Relaxed structures: I4/mmm MoSi2(101) on R-3c AlF3(0001)

6 cells of MoSi2(101) on 4 of AlF3(0001), with [10-1] along [1-100]; the film is strained by +0.0% and −1.7% in the plane and +0.4% along its normal. The learned potential PET-MAD placed the film on the substrate, for up to three pairs of terminations. DFT then relaxed up to 6 Å on each side of the interface, with the rest of the substrate held and the rest of the film rigid, and the same atoms of each slab alone.

The interface (36 Al, 108 F, 24 Mo and 48 Si atoms), relaxed in r2SCAN+rVV10:
216
Lattice="-7.1927 -4.1527 0 4.7951 -8.3054 0 0 0 46.08" pbc="T T F"
F 2.424 -6.735 6.937
F 0.027 -2.582 6.937
Al 2.452 -6.866 8.562
Al 0.054 -2.714 8.562
F -1.604 -10.5 9.214
F -4.001 -6.348 9.214
F 1.041 -9.726 9.285
F 3.098 -8.257 9.322
F 0.938 -6.662 9.331
F -1.356 -5.573 9.285
F 0.7 -4.105 9.322
F -1.46 -2.51 9.331
F -3.897 -9.733 9.364
F -6.295 -5.58 9.364
Al 2.319 -9.668 10.361
Al -0.079 -5.516 10.361
Al -2.411 -9.765 10.464
Al -4.809 -5.612 10.464
F -0.968 -9.345 11.398
F -3.328 -8.533 11.394
F -0.512 -6.893 11.435
F 1.435 -5.284 11.41
F -3.366 -5.192 11.398
F -5.726 -4.38 11.394
F -2.909 -2.741 11.435
F -0.963 -1.131 11.41
F -2.954 -11.094 11.472
F 1.491 -8.493 11.476
F -5.352 -6.941 11.472
F -0.906 -4.34 11.476
Al 0.009 -8.269 12.467
Al 2.387 -4.186 12.476
Al -2.388 -4.117 12.467
Al -0.01 -0.033 12.476
F -1.446 -11.362 13.503
F 0.466 -9.684 13.501
F 3.354 -8.067 13.539
F -1.442 -8.03 13.519
F -3.843 -7.209 13.503
F 0.946 -7.163 13.536
F 2.913 -5.56 13.494
F -1.932 -5.532 13.501
F -3.839 -3.878 13.519
F 0.956 -3.914 13.539
F -1.452 -3.01 13.536
F 0.515 -1.407 13.494
Al -2.398 -6.921 14.563
Al 2.398 -6.921 14.563
Al -4.795 -2.768 14.563
Al 0 -2.768 14.563
F -0.957 -9.962 15.603
F -2.882 -8.305 15.603
F 1.913 -8.305 15.603
F -0.957 -6.649 15.603
F 3.839 -6.649 15.603
F -3.354 -5.809 15.603
F 1.441 -5.809 15.603
F -5.28 -4.153 15.603
F -0.485 -4.153 15.603
F -3.354 -2.496 15.603
F 1.441 -2.496 15.603
F -0.957 -1.657 15.603
Al -2.398 -9.69 16.642
Al -4.795 -5.537 16.642
Al 0 -5.537 16.642
Al -2.398 -1.384 16.642
F -1.913 -11.074 17.683
F -3.839 -9.417 17.683
F 0.956 -9.417 17.683
F -1.441 -8.578 17.683
F 3.354 -8.578 17.683
F -4.311 -6.921 17.683
F 0.484 -6.921 17.683
F -6.236 -5.264 17.683
F -1.441 -5.264 17.683
F -3.839 -4.425 17.683
F 0.956 -4.425 17.683
F -1.913 -2.768 17.683
Al 0 -8.305 18.723
Al -2.398 -4.153 18.723
Al 2.398 -4.153 18.723
Al 0 0 18.723
F -0.485 -9.69 19.762
F -3.354 -8.033 19.762
F 1.441 -8.033 19.762
F -0.957 -7.194 19.762
F 3.839 -7.194 19.762
F -2.882 -5.537 19.762
F 1.913 -5.537 19.762
F -5.752 -3.88 19.762
F -0.957 -3.88 19.762
F -3.354 -3.041 19.762
F 1.441 -3.041 19.762
F -0.485 -1.384 19.762
Al -2.398 -6.921 20.802
Al 2.398 -6.921 20.802
Al -4.795 -2.768 20.802
Al 0 -2.768 20.802
F 0.954 -9.952 21.824
F -3.844 -9.923 21.842
F 2.864 -8.297 21.848
F -3.847 -6.675 21.845
F 0.959 -6.666 21.824
F -1.444 -5.799 21.843
F -4.292 -4.176 21.805
F 0.488 -4.161 21.845
F -1.465 -2.515 21.835
F -1.437 -10.777 21.852
F -1.922 -8.282 21.891
F 0.958 -1.687 21.869
Al -2.408 -9.662 22.928
Al 2.379 -9.683 22.881
Al 0.032 -5.575 22.872
Al -4.778 -5.547 22.869
F -5.696 -4.369 23.848
F -0.9 -1.131 23.807
F -2.954 -11.079 23.861
F -0.461 -6.943 23.888
F -3.325 -5.27 23.884
F 1.479 -5.249 23.907
F -0.917 -4.462 23.936
F -2.987 -2.812 23.882
F -0.965 -9.479 23.994
F 1.384 -8.695 23.989
F -5.199 -6.884 24.036
F -3.352 -8.545 24.056
Al -2.36 -4.14 24.845
Al -2.335 -12.418 24.878
Al -0.086 -8.31 25.056
Al 2.356 -4.16 25.063
F 3.308 -8.257 25.817
F -1.552 -2.822 25.811
F 0.576 -1.427 25.828
F 1.048 -7.155 25.877
F 0.716 -3.958 25.873
F -1.592 -11.395 26.022
F -1.402 -7.934 26.039
F 2.863 -5.59 26.046
F -2.576 -5.009 26.258
F 0.662 -9.467 26.436
F -4.382 -7.27 26.64
Al -0.108 -2.687 26.826
Al 2.489 -7.162 26.882
F 0.278 -5.676 27.557
Si 0.85 -9.216 28.236
Si -4.934 -7.152 28.428
Si -6.606 -4.222 28.538
Si -3.337 -9.758 28.583
Si -2.248 -3.508 28.613
Si -0.703 -6.458 28.65
Mo 3.047 -7.875 29.355
Mo -0.086 -2.399 29.377
Mo -1.329 -8.623 29.486
Mo -2.913 -5.811 29.459
Mo 1.488 -5.139 29.491
Mo -4.504 -3.088 29.457
Si -5.231 -5.335 30.342
Si -2.424 -1.806 30.34
Si -2.025 -10.874 30.391
Si -3.63 -8.092 30.403
Si 0.774 -7.423 30.367
Si -0.812 -4.643 30.373
Si 0.041 -9.68 31.336
Si 2.833 -6.227 31.333
Si -3.16 -4.123 31.335
Si 1.231 -3.441 31.335
Si -0.37 -0.689 31.316
Si -1.563 -6.914 31.357
Mo -2.296 -9.185 32.376
Mo 2.103 -8.488 32.361
Mo -3.896 -6.402 32.352
Mo 0.502 -5.717 32.372
Mo -5.498 -3.644 32.363
Mo -1.1 -2.947 32.355
Si -0.23 -7.988 33.339
Si 4.162 -7.298 33.334
Si -1.83 -5.215 33.346
Si 2.566 -4.524 33.339
Si -3.433 -2.449 33.336
Si 0.963 -1.755 33.329
Si -0.977 -10.261 34.323
Si -2.575 -7.492 34.323
Si 1.82 -6.8 34.323
Si -4.173 -4.724 34.323
Si 0.222 -4.032 34.323
Si -1.376 -1.263 34.323
Mo -3.314 -9.765 35.294
Mo 1.082 -9.073 35.294
Mo -4.912 -6.996 35.294
Mo -0.516 -6.304 35.294
Mo -6.51 -4.228 35.294
Mo -2.115 -3.536 35.294
Si -1.247 -8.573 36.319
Si 3.148 -7.88 36.319
Si -2.846 -5.804 36.319
Si 1.55 -5.112 36.319
Si -4.444 -3.036 36.319
Si -0.048 -2.343 36.319
Si -1.988 -10.85 37.297
Si -3.586 -8.081 37.297
Si 0.81 -7.389 37.297
Si -5.184 -5.313 37.297
Si -0.789 -4.621 37.297
Si -2.387 -1.852 37.297
Mo 0.1 -9.645 38.206
Mo -1.499 -6.877 38.206
Mo 2.897 -6.185 38.206
Mo -3.097 -4.108 38.206
Mo 1.298 -3.416 38.206
Mo -0.3 -0.648 38.206
Si -2.223 -9.141 39.116
Si 2.173 -8.449 39.116
Si -3.821 -6.373 39.116
Si 0.574 -5.681 39.116
Si -5.42 -3.604 39.116
Si -1.024 -2.912 39.116

The strained slab of I4/mmm MoSi2(101) alone (24 Mo and 48 Si atoms), relaxed in r2SCAN+rVV10:
72
Lattice="-7.1927 -4.1527 0 4.7951 -8.3054 0 0 0 24" pbc="T T F"
Si -3.377 -9.786 6.714
Si 1.019 -9.094 6.714
Si -4.975 -7.018 6.715
Si -0.58 -6.326 6.714
Si -6.573 -4.249 6.714
Si -2.178 -3.557 6.714
Mo -1.286 -8.579 7.612
Mo 3.11 -7.887 7.612
Mo -2.884 -5.81 7.612
Mo 1.512 -5.118 7.612
Mo -4.482 -3.042 7.612
Mo -0.087 -2.35 7.612
Si -1.989 -10.831 8.516
Si -3.588 -8.062 8.516
Si 0.808 -7.37 8.516
Si -5.186 -5.294 8.516
Si -0.79 -4.602 8.516
Si -2.389 -1.833 8.516
Si 0.063 -9.646 9.496
Si -1.535 -6.878 9.496
Si 2.86 -6.185 9.496
Si -3.134 -4.109 9.496
Si 1.262 -3.417 9.496
Si -0.337 -0.649 9.496
Mo -2.276 -9.151 10.53
Mo 2.12 -8.459 10.53
Mo -3.874 -6.382 10.53
Mo 0.522 -5.69 10.53
Mo -5.472 -3.614 10.53
Mo -1.077 -2.922 10.53
Si -0.215 -7.961 11.501
Si 4.181 -7.269 11.501
Si -1.813 -5.193 11.501
Si 2.582 -4.5 11.501
Si -3.412 -2.424 11.501
Si 0.984 -1.732 11.501
Si -0.962 -10.237 12.489
Si -2.561 -7.469 12.489
Si 1.835 -6.777 12.489
Si -4.159 -4.7 12.489
Si 0.236 -4.008 12.489
Si -1.362 -1.24 12.489
Mo -3.3 -9.741 13.46
Mo 1.096 -9.049 13.46
Mo -4.898 -6.973 13.46
Mo -0.502 -6.28 13.46
Mo -6.496 -4.204 13.46
Mo -2.101 -3.512 13.46
Si -1.233 -8.549 14.485
Si 3.162 -7.857 14.485
Si -2.831 -5.78 14.485
Si 1.564 -5.088 14.485
Si -4.43 -3.012 14.485
Si -0.034 -2.32 14.485
Si -1.973 -10.826 15.463
Si -3.572 -8.058 15.463
Si 0.824 -7.366 15.463
Si -5.17 -5.289 15.463
Si -0.775 -4.597 15.463
Si -2.373 -1.829 15.463
Mo 0.114 -9.621 16.372
Mo -1.484 -6.853 16.372
Mo 2.911 -6.161 16.372
Mo -3.083 -4.084 16.372
Mo 1.313 -3.392 16.372
Mo -0.286 -0.624 16.372
Si -2.209 -9.117 17.282
Si 2.187 -8.425 17.282
Si -3.807 -6.349 17.282
Si 0.589 -5.657 17.282
Si -5.405 -3.58 17.282
Si -1.01 -2.888 17.282

The interface (36 Al, 108 F, 24 Mo and 48 Si atoms), relaxed in r2SCAN+rVV10:
216
Lattice="-7.1927 -4.1527 0 4.7951 -8.3054 0 0 0 44.8" pbc="T T F"
F -2.363 -6.903 6.734
F -4.76 -2.751 6.734
F 2.723 -6.011 6.943
F 0.325 -1.858 6.943
F 1.335 -8.228 7.331
F -1.063 -4.075 7.331
Al 2.224 -7.052 8.118
Al -0.174 -2.899 8.118
Al 0.018 -11.042 8.344
Al -2.379 -6.89 8.344
F -1.505 -10.809 9.147
F -1.936 -8.37 9.135
F -3.902 -6.656 9.147
F -4.333 -4.217 9.135
F 0.884 -6.622 9.23
F -1.514 -2.469 9.23
F 0.938 -9.942 9.292
F 2.954 -8.279 9.259
F 3.282 -5.855 9.319
F -1.46 -5.789 9.292
F 0.556 -4.127 9.259
F 0.885 -1.702 9.319
Al -2.476 -9.719 10.272
Al 2.438 -9.647 10.297
Al -4.873 -5.567 10.272
Al 0.04 -5.494 10.297
F -0.981 -9.413 11.284
F 1.448 -8.561 11.336
F -3.338 -8.539 11.319
F -0.502 -6.91 11.314
F -3.378 -5.261 11.284
F -5.736 -4.387 11.319
F -0.949 -4.408 11.336
F -2.9 -2.757 11.314
F -2.875 -11.082 11.351
F -5.272 -6.929 11.351
F 1.463 -5.271 11.35
F -0.934 -1.119 11.35
Al -4.787 -8.306 12.384
Al -0.01 -8.302 12.361
Al -7.184 -4.154 12.384
Al -2.408 -4.149 12.361
F -1.441 -11.346 13.415
F 0.484 -9.69 13.415
F -1.441 -8.033 13.415
F 3.354 -8.033 13.415
F -3.839 -7.194 13.415
F 0.957 -7.194 13.415
F -1.913 -5.537 13.415
F 2.882 -5.537 13.415
F -3.839 -3.88 13.415
F 0.957 -3.88 13.415
F -1.441 -3.041 13.415
F 0.484 -1.384 13.415
Al -2.398 -6.921 14.455
Al 2.398 -6.921 14.455
Al -4.795 -2.768 14.455
Al 0 -2.768 14.455
F -0.957 -9.962 15.495
F -2.882 -8.305 15.495
F 1.913 -8.305 15.495
F -0.957 -6.649 15.495
F 3.839 -6.649 15.495
F -3.354 -5.809 15.495
F 1.441 -5.809 15.495
F -5.28 -4.153 15.495
F -0.485 -4.153 15.495
F -3.354 -2.496 15.495
F 1.441 -2.496 15.495
F -0.957 -1.657 15.495
Al -2.398 -9.69 16.535
Al -4.795 -5.537 16.535
Al 0 -5.537 16.535
Al -2.398 -1.384 16.535
F -1.913 -11.074 17.575
F -3.839 -9.417 17.575
F 0.956 -9.417 17.575
F -1.441 -8.578 17.575
F 3.354 -8.578 17.575
F -4.311 -6.921 17.575
F 0.484 -6.921 17.575
F -6.236 -5.264 17.575
F -1.441 -5.264 17.575
F -3.839 -4.425 17.575
F 0.956 -4.425 17.575
F -1.913 -2.768 17.575
Al 0 -8.305 18.615
Al -2.398 -4.153 18.615
Al 2.398 -4.153 18.615
Al 0 0 18.615
F -0.485 -9.69 19.655
F -3.354 -8.033 19.655
F 1.441 -8.033 19.655
F -0.957 -7.194 19.655
F 3.839 -7.194 19.655
F -2.882 -5.537 19.655
F 1.913 -5.537 19.655
F -5.752 -3.88 19.655
F -0.957 -3.88 19.655
F -3.354 -3.041 19.655
F 1.441 -3.041 19.655
F -0.485 -1.384 19.655
Al -0.011 -11.06 20.709
Al -2.414 -6.914 20.709
Al 2.419 -6.927 20.691
Al 0 -2.778 20.685
F 0.997 -9.945 21.708
F 2.976 -8.336 21.685
F -3.918 -6.651 21.684
F 0.974 -6.662 21.691
F -1.423 -5.772 21.684
F -1.457 -2.569 21.725
F -1.431 -10.715 21.769
F -2.006 -8.266 21.837
F 3.34 -5.829 21.798
F -4.389 -4.141 21.766
F 0.522 -4.139 21.75
F 0.898 -1.654 21.762
Al 0.046 -5.548 22.74
Al -2.327 -1.385 22.736
Al -4.86 -5.564 22.791
Al -2.446 -9.68 22.875
F 1.514 -8.464 23.631
F -0.513 -7.014 23.589
F -3.296 -5.317 23.622
F 1.462 -5.344 23.84
F -0.974 -4.529 23.837
F -2.989 -2.742 23.784
F -0.876 -1.259 23.801
F -2.735 -11.116 23.87
F -0.999 -9.369 23.939
F -5.284 -6.953 23.871
F -5.74 -4.522 23.982
F -3.423 -8.673 24.051
Al 0.14 -8.27 24.681
Al -2.479 -4.16 24.664
Al 4.69 -8.365 25.005
Al 2.26 -4.109 25.055
F 3.123 -8.064 25.586
F 0.735 -9.431 25.811
F -1.598 -3.202 25.849
F -0.101 -6.985 25.866
F 0.747 -4.22 25.893
F -3.369 -4.812 25.952
Si -4.168 -7.241 27.344
Si -5.994 -4.238 27.353
Si -2.739 -9.865 27.454
Si 0.183 -6.517 27.641
Si 1.711 -9.12 27.653
Si -1.467 -3.527 27.651
Mo -3.603 -4.865 28.306
Mo 0.794 -4.194 28.338
Mo -0.422 -10.368 28.425
Mo -1.972 -7.665 28.457
Mo 2.425 -6.929 28.459
Mo -0.803 -1.358 28.451
Si -5.656 -6.07 29.172
Si -2.459 -11.571 29.305
Si -4.074 -8.821 29.304
Si -1.304 -5.394 29.287
Si -2.93 -2.601 29.338
Si 0.314 -8.157 29.411
Si -1.752 -9.335 30.321
Si 2.654 -8.632 30.325
Si -3.354 -6.542 30.259
Si 1.053 -5.849 30.293
Si -4.937 -3.817 30.255
Si -0.527 -3.104 30.267
Mo 0.59 -9.837 31.335
Mo -1.012 -7.046 31.328
Mo 3.385 -6.364 31.329
Mo -2.609 -4.294 31.29
Mo 1.785 -3.593 31.28
Mo 0.196 -0.836 31.295
Si -1.473 -11.029 32.291
Si -3.076 -8.242 32.291
Si 1.322 -7.552 32.297
Si -4.672 -5.484 32.278
Si -0.276 -4.783 32.287
Si -1.866 -2.028 32.293
Si -0.727 -8.742 33.272
Si 3.668 -8.05 33.272
Si -2.326 -5.973 33.272
Si 2.07 -5.281 33.272
Si -3.924 -3.205 33.272
Si 0.471 -2.513 33.272
Mo -2.786 -9.93 34.243
Mo 1.61 -9.238 34.243
Mo -4.384 -7.162 34.243
Mo 0.012 -6.47 34.243
Mo -5.982 -4.394 34.243
Mo -1.587 -3.701 34.243
Si -0.456 -10.432 35.268
Si -2.054 -7.663 35.268
Si 2.341 -6.971 35.268
Si -3.652 -4.895 35.268
Si 0.743 -4.203 35.268
Si -0.855 -1.434 35.268
Si -2.509 -11.621 36.246
Si -4.107 -8.853 36.246
Si 0.288 -8.161 36.246
Si -5.706 -6.085 36.246
Si -1.31 -5.392 36.246
Si -2.909 -2.624 36.246
Mo -1.799 -9.366 37.154
Mo 2.597 -8.674 37.154
Mo -3.397 -6.598 37.154
Mo 0.998 -5.905 37.154
Mo -4.995 -3.829 37.154
Mo -0.6 -3.137 37.154
Si 0.524 -9.871 38.065
Si -1.074 -7.103 38.065
Si 3.322 -6.411 38.065
Si -2.672 -4.334 38.065
Si 1.723 -3.642 38.065
Si 0.125 -0.874 38.065
